Relaxed surfaces of VRh (P4/mmm)

Miller indices refer to the conventional cell with roughly a = 2.7 Å, c = 3.6 Å. A slab's termination, or an adsorbate's site, needn't be the most stable one. Unless it was free, the lattice is the bulk crystal's, which may come from another functional.

A (101) slab (7 Rh and 7 V atoms), relaxed in r2SCAN with the first 6 atoms held:
14
Lattice="2.7175 0 0 0 4.533 0 0 0 27.6103" pbc="T T F"
Rh 1.359 1.912 11.63
V 0 4.179 11.63
Rh 1.359 0.283 13.805
V 0 2.549 13.805
V 0 0.92 15.98
Rh 1.359 3.187 15.98
Rh 1.359 0.585 7.327
V 0 2.824 7.41
V 0 1.165 9.44
Rh 1.359 3.446 9.449
Rh 1.359 1.653 18.162
V 0 3.934 18.17
V 0 2.275 20.2
Rh 1.359 4.514 20.284

A (112) slab (12 Rh and 12 V atoms), relaxed in r2SCAN:
24
Lattice="3.8432 0 0 0 5.2852 0 0 0 29.0702" pbc="T T F"
Rh 0 0.084 7.373
V 0 2.537 7.589
Rh 1.922 3.765 8.445
V 1.922 1.127 8.736
V 0 5.245 9.817
Rh 0 2.579 10.032
V 1.922 3.87 11.077
Rh 1.922 1.174 11.372
Rh 0 4.784 12.45
V 0 2.081 12.733
Rh 1.922 3.357 13.768
V 1.922 0.67 14.004
V 0 4.797 15.066
Rh 0 2.11 15.302
V 1.922 3.385 16.337
Rh 1.922 0.682 16.62
Rh 0 4.293 17.698
V 0 1.596 17.994
Rh 1.922 2.887 19.038
V 1.922 0.221 19.253
V 0 4.34 20.334
Rh 0 1.702 20.626
V 1.922 2.929 21.481
Rh 1.922 0.098 21.697

A (100) slab (12 Rh and 12 V atoms), relaxed in r2SCAN:
24
Lattice="2.7175 0 0 0 7.2563 0 0 0 30.8651" pbc="T T F"
Rh 1.359 5.442 7.462
V 0 3.702 8.812
V 0 7.182 8.812
Rh 1.359 1.814 9.875
Rh 1.359 5.442 10.086
V 0 0.037 11.377
V 0 3.591 11.377
Rh 1.359 1.814 12.692
Rh 1.359 5.442 12.738
V 0 3.639 14.049
V 0 7.245 14.049
Rh 1.359 1.814 15.405
Rh 1.359 5.442 15.46
V 0 0.011 16.816
V 0 3.617 16.816
Rh 1.359 1.814 18.127
Rh 1.359 5.442 18.173
V 0 3.665 19.488
V 0 7.219 19.488
Rh 1.359 1.814 20.779
Rh 1.359 5.442 20.99
V 0 0.074 22.053
V 0 3.554 22.053
Rh 1.359 1.814 23.403

A (201) slab (24 Rh and 24 V atoms), relaxed in r2SCAN with the first 22 atoms held:
48
Lattice="2.7175 0 0 0 15.4969 0 0 0 29.8295" pbc="T T F"
Rh 1.359 0.269 11.734
Rh 1.359 8.018 11.734
V 0 5.842 12.37
V 0 13.591 12.37
Rh 1.359 3.667 13.006
Rh 1.359 11.415 13.006
V 0 1.492 13.642
V 0 9.24 13.642
Rh 1.359 7.065 14.279
Rh 1.359 14.813 14.279
V 0 4.889 14.915
V 0 12.638 14.915
Rh 1.359 2.714 15.551
Rh 1.359 10.462 15.551
V 0 0.538 16.187
V 0 8.287 16.187
Rh 1.359 6.111 16.823
Rh 1.359 13.86 16.823
V 0 3.936 17.46
V 0 11.685 17.46
Rh 1.359 1.761 18.096
Rh 1.359 9.509 18.096
V 0 15.342 7.585
Rh 1.359 5.543 8.021
Rh 1.359 13.231 7.953
V 0 3.424 8.748
V 0 11.116 8.72
Rh 1.359 1.262 9.117
Rh 1.359 8.979 9.195
V 0 6.818 9.741
V 0 14.518 9.773
Rh 1.359 4.705 10.503
Rh 1.359 12.346 10.483
V 0 2.47 11.08
V 0 10.156 11.082
V 0 7.371 18.747
V 0 15.057 18.75
Rh 1.359 5.181 19.346
Rh 1.359 12.822 19.327
V 0 3.009 20.056
V 0 10.709 20.089
Rh 1.359 8.548 20.635
Rh 1.359 0.768 20.712
V 0 6.411 21.11
V 0 14.103 21.081
Rh 1.359 11.984 21.809
Rh 1.359 4.295 21.877
V 0 2.185 22.244
